Relaxed structures from a DFT study of H2S adsorbed on hydroxylated rutile SnO2(110), with 4.7 terminal OH and 4.7 bridging OH per nm²

They can include metastable forms and reference structures, such as a clean host or a free molecule. Learned potentials proposed many of the starting structures, and made any amorphous part.

A slab (H26O108SSn48), relaxed in r2SCAN+rVV10 with the first 90 atoms held:
183
Lattice="11.7086 0 0 4.0184 10.9974 0 0 0 32" pbc="T T F"
H 0.828 0.143 5.003
H 3.453 1.976 5.006
H 6.062 3.806 5
H 8.692 5.643 5.003
H 11.317 7.475 5.007
H 13.927 9.304 5.001
O 2.922 1.295 5.444
O 5.537 3.125 5.444
O 8.164 4.962 5.444
O 10.786 6.794 5.445
O 13.402 8.622 5.445
O 4.319 10.459 5.444
H 6.565 1.755 5.693
H 9.187 3.588 5.692
H 11.807 5.422 5.694
H 2.718 7.256 5.695
H 5.341 9.089 5.694
H 7.963 10.921 5.693
O 7.095 1.01 6.107
O 9.716 2.843 6.107
O 12.337 4.676 6.109
O 3.249 6.51 6.108
O 5.871 8.343 6.108
O 8.492 10.176 6.108
O 9.669 0.12 7.24
O 12.29 1.953 7.241
O 3.202 3.786 7.242
O 5.824 5.619 7.24
O 8.445 7.452 7.241
O 11.066 9.284 7.242
Sn 2.659 1.777 7.392
Sn 5.279 3.61 7.392
Sn 7.901 5.443 7.391
Sn 10.522 7.275 7.392
Sn 13.143 9.109 7.392
Sn 4.056 10.942 7.392
Sn 8.5 1.793 7.465
Sn 11.122 3.626 7.466
Sn 2.034 5.459 7.466
Sn 4.655 7.292 7.465
Sn 7.277 9.125 7.465
Sn 9.898 10.958 7.466
O 4.719 1.633 7.638
O 7.339 3.466 7.635
O 9.961 5.299 7.638
O 12.582 7.132 7.638
O 3.494 8.965 7.635
O 6.116 10.798 7.637
O 7.262 0.776 8.745
O 9.883 2.609 8.745
O 12.504 4.442 8.746
O 3.417 6.274 8.745
O 6.038 8.107 8.745
O 8.659 9.94 8.746
O 11.658 0.071 9.449
O 2.571 1.904 9.449
O 5.192 3.738 9.449
O 7.813 5.571 9.449
O 10.434 7.403 9.45
O 13.056 9.236 9.45
Sn 1.314 0.911 10.747
O 5.114 1.058 10.712
Sn 3.936 2.744 10.747
O 7.735 2.891 10.712
Sn 6.556 4.577 10.747
O 10.356 4.724 10.713
Sn 9.178 6.41 10.747
O 12.977 6.557 10.713
Sn 11.799 8.243 10.747
O 3.89 8.39 10.713
Sn 14.42 10.076 10.748
O 6.511 10.223 10.714
Sn 7.173 0.904 10.802
Sn 9.794 2.737 10.802
Sn 12.415 4.57 10.802
Sn 3.328 6.403 10.802
Sn 5.949 8.236 10.802
Sn 8.57 10.069 10.803
O 9.226 0.759 10.857
O 11.847 2.592 10.857
O 2.76 4.425 10.857
O 5.381 6.258 10.858
O 8.002 8.091 10.858
O 10.623 9.924 10.857
O 2.657 1.782 12.054
O 5.278 3.615 12.054
O 7.899 5.448 12.054
O 10.52 7.28 12.055
O 13.141 9.114 12.055
O 4.054 10.947 12.054
O 7.124 0.975 12.85
O 9.743 2.806 12.848
O 12.365 4.642 12.847
O 3.276 6.474 12.847
O 5.9 8.309 12.847
O 8.521 10.141 12.85
O 9.64 0.164 14.047
O 12.265 1.997 14.046
O 3.176 3.83 14.043
O 5.795 5.662 14.043
O 8.418 7.498 14.044
O 11.039 9.328 14.045
Sn 11.694 0.02 14.099
Sn 2.609 1.852 14.101
Sn 5.228 3.684 14.102
Sn 7.849 5.518 14.098
Sn 4.62 7.343 14.149
Sn 10.47 7.35 14.099
Sn 13.092 9.183 14.1
Sn 5.847 0.012 14.156
O 4.667 1.698 14.194
Sn 8.463 1.845 14.162
O 7.286 3.531 14.186
Sn 11.087 3.678 14.151
O 9.909 5.364 14.189
Sn 13.708 5.511 14.155
O 12.53 7.197 14.191
O 3.442 9.03 14.19
Sn 7.243 9.179 14.156
O 6.064 10.863 14.189
O 9.838 2.68 15.449
O 5.983 8.181 15.445
O 7.205 0.846 15.461
O 12.455 4.513 15.451
O 3.366 6.35 15.452
O 8.609 10.021 15.458
O 11.607 0.143 16.154
O 2.528 1.977 16.161
O 5.136 3.807 16.16
O 7.759 5.648 16.15
O 10.38 7.483 16.155
O 13.003 9.309 16.158
O 7.685 2.958 17.216
O 6.454 10.284 17.248
O 5.067 1.115 17.319
O 10.309 4.79 17.256
O 12.926 6.618 17.259
O 3.839 8.451 17.274
Sn 1.279 0.96 17.431
Sn 3.904 2.792 17.449
Sn 6.526 4.624 17.432
Sn 9.143 6.457 17.432
Sn 11.764 8.29 17.43
Sn 14.387 10.125 17.434
Sn 7.128 0.984 17.525
Sn 9.741 2.812 17.504
Sn 12.364 4.641 17.508
Sn 3.278 6.472 17.509
Sn 5.898 8.305 17.497
Sn 8.517 10.135 17.516
O 9.207 0.798 17.647
O 7.973 8.126 17.64
O 11.82 2.634 17.662
O 2.733 4.465 17.665
O 5.354 6.3 17.661
O 10.598 9.969 17.696
O 2.68 1.739 18.8
O 5.31 3.584 18.797
O 7.932 5.406 18.787
O 10.55 7.245 18.792
O 13.172 9.065 18.8
O 4.081 10.909 18.793
H 3.195 0.994 19.222
H 5.845 2.855 19.232
H 8.469 4.655 19.193
H 11.078 6.498 19.209
H 13.712 8.309 19.196
H 4.611 10.169 19.209
O 6.981 1.586 19.445
O 9.451 3.293 19.444
O 5.673 8.806 19.45
O 12.109 5.135 19.455
O 3.001 6.958 19.455
O 8.157 10.505 19.474
H 8.833 2.645 19.822
H 7.486 9.867 19.775
H 11.6 4.453 19.914
H 2.462 6.281 19.889
H 5.197 8.116 19.931
H 6.847 0.877 20.103
H 11.591 9.459 20.605
H 9.709 9.973 20.717
S 10.8 10.052 21.517

A slab (H26O108SSn48), relaxed in r2SCAN+rVV10 with the first 90 atoms held:
183
Lattice="11.7086 0 0 4.0184 10.9974 0 0 0 32" pbc="T T F"
H 0.828 0.143 5.003
H 3.453 1.976 5.006
H 6.062 3.806 5
H 8.692 5.643 5.003
H 11.317 7.475 5.007
H 13.927 9.304 5.001
O 2.922 1.295 5.444
O 5.537 3.125 5.444
O 8.164 4.962 5.444
O 10.786 6.794 5.445
O 13.402 8.622 5.445
O 4.319 10.459 5.444
H 6.565 1.755 5.693
H 9.187 3.588 5.692
H 11.807 5.422 5.694
H 2.718 7.256 5.695
H 5.341 9.089 5.694
H 7.963 10.921 5.693
O 7.095 1.01 6.107
O 9.716 2.843 6.107
O 12.337 4.676 6.109
O 3.249 6.51 6.108
O 5.871 8.343 6.108
O 8.492 10.176 6.108
O 9.669 0.12 7.24
O 12.29 1.953 7.241
O 3.202 3.786 7.242
O 5.824 5.619 7.24
O 8.445 7.452 7.241
O 11.066 9.284 7.242
Sn 2.659 1.777 7.392
Sn 5.279 3.61 7.392
Sn 7.901 5.443 7.391
Sn 10.522 7.275 7.392
Sn 13.143 9.109 7.392
Sn 4.056 10.942 7.392
Sn 8.5 1.793 7.465
Sn 11.122 3.626 7.466
Sn 2.034 5.459 7.466
Sn 4.655 7.292 7.465
Sn 7.277 9.125 7.465
Sn 9.898 10.958 7.466
O 4.719 1.633 7.638
O 7.339 3.466 7.635
O 9.961 5.299 7.638
O 12.582 7.132 7.638
O 3.494 8.965 7.635
O 6.116 10.798 7.637
O 7.262 0.776 8.745
O 9.883 2.609 8.745
O 12.504 4.442 8.746
O 3.417 6.274 8.745
O 6.038 8.107 8.745
O 8.659 9.94 8.746
O 11.658 0.071 9.449
O 2.571 1.904 9.449
O 5.192 3.738 9.449
O 7.813 5.571 9.449
O 10.434 7.403 9.45
O 13.056 9.236 9.45
Sn 1.314 0.911 10.747
O 5.114 1.058 10.712
Sn 3.936 2.744 10.747
O 7.735 2.891 10.712
Sn 6.556 4.577 10.747
O 10.356 4.724 10.713
Sn 9.178 6.41 10.747
O 12.977 6.557 10.713
Sn 11.799 8.243 10.747
O 3.89 8.39 10.713
Sn 14.42 10.076 10.748
O 6.511 10.223 10.714
Sn 7.173 0.904 10.802
Sn 9.794 2.737 10.802
Sn 12.415 4.57 10.802
Sn 3.328 6.403 10.802
Sn 5.949 8.236 10.802
Sn 8.57 10.069 10.803
O 9.226 0.759 10.857
O 11.847 2.592 10.857
O 2.76 4.425 10.857
O 5.381 6.258 10.858
O 8.002 8.091 10.858
O 10.623 9.924 10.857
O 2.657 1.782 12.054
O 5.278 3.615 12.054
O 7.899 5.448 12.054
O 10.52 7.28 12.055
O 13.141 9.114 12.055
O 4.054 10.947 12.054
O 7.123 0.977 12.847
O 9.742 2.809 12.847
O 12.366 4.643 12.847
O 3.279 6.475 12.849
O 5.9 8.307 12.85
O 8.519 10.139 12.849
O 9.642 0.165 14.043
O 12.261 1.997 14.043
O 3.176 3.833 14.043
O 5.797 5.663 14.044
O 8.416 7.496 14.047
O 11.041 9.329 14.046
Sn 11.694 0.019 14.102
Sn 2.607 1.853 14.098
Sn 5.228 3.685 14.099
Sn 11.086 3.678 14.149
Sn 7.849 5.518 14.099
Sn 10.47 7.352 14.099
Sn 13.093 9.185 14.102
Sn 5.845 0.013 14.152
O 4.667 1.699 14.189
Sn 8.466 1.846 14.155
O 7.287 3.532 14.191
O 9.908 5.364 14.191
Sn 13.71 5.514 14.156
O 12.531 7.198 14.19
Sn 4.623 7.345 14.155
O 3.443 9.03 14.194
Sn 7.24 9.177 14.162
O 6.063 10.863 14.186
O 12.45 4.515 15.445
O 8.614 10.013 15.449
O 7.212 0.848 15.451
O 9.832 2.685 15.452
O 3.368 6.355 15.457
O 5.981 8.177 15.461
O 11.602 0.143 16.16
O 2.517 1.983 16.151
O 5.138 3.818 16.154
O 7.76 5.644 16.158
O 10.383 7.476 16.154
O 13.013 9.31 16.162
O 12.92 6.619 17.246
O 6.461 10.291 17.216
O 5.067 1.125 17.256
O 7.684 2.953 17.259
O 10.305 4.787 17.272
O 3.843 8.448 17.318
Sn 1.284 0.959 17.432
Sn 3.901 2.792 17.433
Sn 6.522 4.625 17.43
Sn 9.145 6.46 17.434
Sn 11.764 8.293 17.432
Sn 14.389 10.125 17.45
Sn 7.122 0.977 17.509
Sn 9.744 2.807 17.509
Sn 12.365 4.64 17.498
Sn 3.275 6.471 17.516
Sn 5.904 8.317 17.525
Sn 8.517 10.145 17.505
O 2.731 4.461 17.64
O 7.982 8.13 17.648
O 9.199 0.8 17.666
O 11.82 2.635 17.661
O 5.356 6.305 17.697
O 10.596 9.967 17.662
O 2.69 1.74 18.787
O 5.307 3.581 18.792
O 7.931 5.399 18.801
O 10.548 7.244 18.793
O 13.166 9.071 18.8
O 4.087 10.916 18.797
H 3.227 0.989 19.194
H 5.835 2.835 19.21
H 8.471 4.642 19.196
H 11.078 6.503 19.209
H 13.681 8.324 19.222
H 4.623 10.186 19.231
O 12.138 5.141 19.45
O 5.755 8.922 19.444
O 8.227 10.624 19.444
O 6.866 1.47 19.455
O 9.469 3.295 19.454
O 2.913 6.841 19.473
H 13.952 6.203 19.775
H 7.609 9.975 19.822
H 6.355 0.788 19.914
H 8.934 2.616 19.892
H 11.658 4.452 19.93
H 5.621 8.215 20.104
H 6.368 5.824 20.591
H 4.479 6.304 20.711
S 5.568 6.389 21.512

A slab (H26O108SSn48), relaxed in r2SCAN+rVV10 with the first 90 atoms held:
183
Lattice="11.7086 0 0 4.0184 10.9974 0 0 0 32" pbc="T T F"
H 0.828 0.143 5.003
H 3.453 1.976 5.006
H 6.062 3.806 5
H 8.692 5.643 5.003
H 11.317 7.475 5.007
H 13.927 9.304 5.001
O 2.922 1.295 5.444
O 5.537 3.125 5.444
O 8.164 4.962 5.444
O 10.786 6.794 5.445
O 13.402 8.622 5.445
O 4.319 10.459 5.444
H 6.565 1.755 5.693
H 9.187 3.588 5.692
H 11.807 5.422 5.694
H 2.718 7.256 5.695
H 5.341 9.089 5.694
H 7.963 10.921 5.693
O 7.095 1.01 6.107
O 9.716 2.843 6.107
O 12.337 4.676 6.109
O 3.249 6.51 6.108
O 5.871 8.343 6.108
O 8.492 10.176 6.108
O 9.669 0.12 7.24
O 12.29 1.953 7.241
O 3.202 3.786 7.242
O 5.824 5.619 7.24
O 8.445 7.452 7.241
O 11.066 9.284 7.242
Sn 2.659 1.777 7.392
Sn 5.279 3.61 7.392
Sn 7.901 5.443 7.391
Sn 10.522 7.275 7.392
Sn 13.143 9.109 7.392
Sn 4.056 10.942 7.392
Sn 8.5 1.793 7.465
Sn 11.122 3.626 7.466
Sn 2.034 5.459 7.466
Sn 4.655 7.292 7.465
Sn 7.277 9.125 7.465
Sn 9.898 10.958 7.466
O 4.719 1.633 7.638
O 7.339 3.466 7.635
O 9.961 5.299 7.638
O 12.582 7.132 7.638
O 3.494 8.965 7.635
O 6.116 10.798 7.637
O 7.262 0.776 8.745
O 9.883 2.609 8.745
O 12.504 4.442 8.746
O 3.417 6.274 8.745
O 6.038 8.107 8.745
O 8.659 9.94 8.746
O 11.658 0.071 9.449
O 2.571 1.904 9.449
O 5.192 3.738 9.449
O 7.813 5.571 9.449
O 10.434 7.403 9.45
O 13.056 9.236 9.45
Sn 1.314 0.911 10.747
O 5.114 1.058 10.712
Sn 3.936 2.744 10.747
O 7.735 2.891 10.712
Sn 6.556 4.577 10.747
O 10.356 4.724 10.713
Sn 9.178 6.41 10.747
O 12.977 6.557 10.713
Sn 11.799 8.243 10.747
O 3.89 8.39 10.713
Sn 14.42 10.076 10.748
O 6.511 10.223 10.714
Sn 7.173 0.904 10.802
Sn 9.794 2.737 10.802
Sn 12.415 4.57 10.802
Sn 3.328 6.403 10.802
Sn 5.949 8.236 10.802
Sn 8.57 10.069 10.803
O 9.226 0.759 10.857
O 11.847 2.592 10.857
O 2.76 4.425 10.857
O 5.381 6.258 10.858
O 8.002 8.091 10.858
O 10.623 9.924 10.857
O 2.657 1.782 12.054
O 5.278 3.615 12.054
O 7.899 5.448 12.054
O 10.52 7.28 12.055
O 13.141 9.114 12.055
O 4.054 10.947 12.054
O 7.124 0.976 12.847
O 9.743 2.808 12.847
O 12.367 4.643 12.847
O 3.278 6.475 12.849
O 5.899 8.307 12.849
O 8.52 10.139 12.848
O 9.642 0.165 14.044
O 12.262 1.996 14.044
O 3.176 3.832 14.045
O 5.797 5.663 14.043
O 8.417 7.496 14.047
O 11.041 9.329 14.046
Sn 11.695 0.019 14.101
Sn 2.607 1.853 14.098
Sn 5.229 3.686 14.1
Sn 7.849 5.518 14.1
Sn 10.471 7.352 14.099
Sn 13.093 9.184 14.101
Sn 5.846 0.013 14.152
O 4.667 1.699 14.19
Sn 8.466 1.846 14.155
O 7.288 3.531 14.189
Sn 11.086 3.678 14.15
O 9.908 5.364 14.191
Sn 13.71 5.513 14.157
O 12.53 7.198 14.189
Sn 4.622 7.344 14.155
O 3.443 9.03 14.193
Sn 7.24 9.177 14.158
O 6.063 10.863 14.187
O 12.451 4.513 15.447
O 8.613 10.014 15.448
O 7.212 0.85 15.452
O 9.832 2.685 15.453
O 3.366 6.356 15.458
O 5.982 8.18 15.456
O 11.602 0.143 16.16
O 2.517 1.982 16.151
O 5.142 3.816 16.157
O 7.76 5.64 16.158
O 10.384 7.476 16.154
O 13.011 9.31 16.16
O 12.92 6.617 17.247
O 6.461 10.289 17.227
O 5.066 1.122 17.262
O 7.684 2.954 17.269
O 10.307 4.785 17.271
O 3.845 8.451 17.308
Sn 1.283 0.959 17.432
Sn 3.902 2.792 17.431
Sn 6.521 4.628 17.441
Sn 9.146 6.458 17.431
Sn 11.766 8.292 17.432
Sn 14.388 10.124 17.447
Sn 7.123 0.977 17.51
Sn 9.745 2.808 17.51
Sn 12.367 4.64 17.499
Sn 3.276 6.474 17.52
Sn 5.905 8.313 17.516
Sn 8.519 10.142 17.503
O 2.732 4.462 17.647
O 7.984 8.13 17.642
O 9.2 0.8 17.666
O 11.822 2.633 17.662
O 5.354 6.304 17.679
O 10.597 9.966 17.663
O 2.69 1.738 18.789
O 5.304 3.575 18.79
O 7.933 5.409 18.799
O 10.549 7.242 18.793
O 13.168 9.069 18.799
O 4.088 10.911 18.799
H 3.225 0.987 19.193
H 5.831 2.833 19.212
H 8.465 4.658 19.203
H 11.079 6.498 19.204
H 13.689 8.313 19.208
H 4.618 10.176 19.226
O 5.748 8.878 19.448
O 8.225 10.609 19.448
O 6.867 1.457 19.46
O 9.479 3.288 19.46
O 12.127 5.129 19.453
O 2.916 6.879 19.47
H 2.276 6.222 19.79
H 7.606 9.956 19.816
H 6.349 0.773 19.907
H 8.938 2.61 19.889
H 11.623 4.441 19.91
H 5.547 8.131 20.041
S 5.396 6.175 21.308
H 4.309 6.659 21.926
H 6.184 6.417 22.37
